Relaxed surfaces of Sc2In2S (R-3m)

Miller indices refer to the conventional cell with roughly a = 3.5 Å, c = 31.8 Å. A slab's termination, or an adsorbate's site, needn't be the most stable one. Unless it was free, the lattice is the bulk crystal's, which may come from another functional.

A (10-14) slab (6 In, 3 S and 6 Sc atoms), relaxed in RPBE with the first 5 atoms held:
15
Lattice="3.5734 0 0 0 11.45 0 0 0 21.7135" pbc="T T F"
In 1.787 5.956 10.337
Sc 0 8.552 10.44
S 1.787 10.335 10.857
Sc 0 0.667 11.274
In 1.787 3.264 11.377
In 0 4.94 7.703
Sc 1.787 7.479 7.745
S 0 9.278 7.73
Sc 1.787 10.952 8.449
In 0 2.154 8.559
In 0 7.065 13.155
Sc 1.787 9.717 13.265
Sc 1.787 1.74 13.969
In 0 4.279 14.011
S 0 11.391 13.984

A (10-14) slab (6 In, 3 S and 6 Sc atoms), relaxed in RPBE with the first 8 atoms held:
15
Lattice="3.5734 0 0 0 11.45 0 0 0 21.7135" pbc="T T F"
In 0 4.94 6.453
Sc 1.787 7.479 6.495
S 0 9.278 6.48
Sc 1.787 10.952 7.199
In 0 2.154 7.309
In 1.787 5.956 9.087
Sc 0 8.552 9.19
S 1.787 10.335 9.607
In 1.787 3.145 9.89
Sc 0 0.62 10.116
In 0 7.129 11.922
Sc 1.787 9.748 12.035
In 0 4.309 12.549
Sc 1.787 1.779 12.663
S 0 11.42 12.776

A (10-14) slab with N added as an adsorbate (12 In, 1 N, 6 S and 12 Sc atoms), relaxed in RPBE with the first 16 atoms held:
31
Lattice="7.1468 0 0 0 11.45 0 0 0 21.7135" pbc="T T F"
In 0 4.94 6.453
In 3.573 4.94 6.453
Sc 1.787 7.479 6.495
Sc 5.36 7.479 6.495
S 0 9.278 6.48
S 3.573 9.278 6.48
Sc 1.787 10.952 7.199
Sc 5.36 10.952 7.199
In 0 2.154 7.309
In 3.573 2.154 7.309
In 1.787 5.956 9.087
In 5.36 5.956 9.087
Sc 0 8.552 9.19
Sc 3.573 8.552 9.19
S 1.787 10.335 9.607
S 5.36 10.335 9.607
In 1.747 3.131 9.906
In 5.4 3.111 9.885
Sc 0.002 0.592 10.067
Sc 3.573 0.618 10.149
In 3.528 7.151 11.961
In 0.133 7.305 11.987
Sc 5.305 9.717 12.019
Sc 1.869 9.752 12.028
In 3.583 4.289 12.289
In 6.95 4.579 12.422
S 0.003 11.293 12.665
S 3.585 0.032 12.844
Sc 1.586 1.877 12.886
Sc 5.549 1.859 12.889
N 7.145 2.772 13.615

A (10-14) slab with N added as an adsorbate (12 In, 1 N, 6 S and 12 Sc atoms), relaxed in RPBE with the first 16 atoms held:
31
Lattice="7.1468 0 0 0 11.45 0 0 0 21.7135" pbc="T T F"
In 0 4.94 6.453
In 3.573 4.94 6.453
Sc 1.787 7.479 6.495
Sc 5.36 7.479 6.495
S 0 9.278 6.48
S 3.573 9.278 6.48
Sc 1.787 10.952 7.199
Sc 5.36 10.952 7.199
In 0 2.154 7.309
In 3.573 2.154 7.309
In 1.787 5.956 9.087
In 5.36 5.956 9.087
Sc 0 8.552 9.19
Sc 3.573 8.552 9.19
S 1.787 10.335 9.607
S 5.36 10.335 9.607
Sc -0.001 0.628 10.139
Sc 3.573 0.649 10.139
In 1.812 3.171 10.058
In 5.339 3.172 10.055
N 3.572 8.473 11.489
In 3.574 6.289 11.586
In 0 6.792 11.671
Sc 1.906 9.484 11.943
Sc 5.241 9.482 11.943
Sc 1.732 1.593 12.768
Sc 5.413 1.594 12.768
In 0.005 4.121 12.824
S 7.146 11.194 12.804
S 3.573 11.315 12.806
In 3.568 3.914 13.094

A (10-14) slab (12 In, 6 S and 12 Sc atoms), relaxed in RPBE with the first 16 atoms held:
30
Lattice="7.1468 0 0 0 11.45 0 0 0 21.7135" pbc="T T F"
In 0 4.94 6.453
In 3.573 4.94 6.453
Sc 1.787 7.479 6.495
Sc 5.36 7.479 6.495
S 0 9.278 6.48
S 3.573 9.278 6.48
Sc 1.787 10.952 7.199
Sc 5.36 10.952 7.199
In 0 2.154 7.309
In 3.573 2.154 7.309
In 1.787 5.956 9.087
In 5.36 5.956 9.087
Sc 0 8.552 9.19
Sc 3.573 8.552 9.19
S 1.787 10.335 9.607
S 5.36 10.335 9.607
In 1.788 3.147 9.892
In 5.358 3.147 9.892
Sc 0 0.621 10.119
Sc 3.573 0.622 10.12
In 0 7.133 11.925
In 3.573 7.145 11.926
Sc 1.785 9.753 12.038
Sc 5.362 9.753 12.038
In 0 4.311 12.543
In 3.573 4.32 12.551
Sc 1.79 1.787 12.655
Sc 5.357 1.787 12.655
S 0 11.427 12.774
S 3.573 11.422 12.776
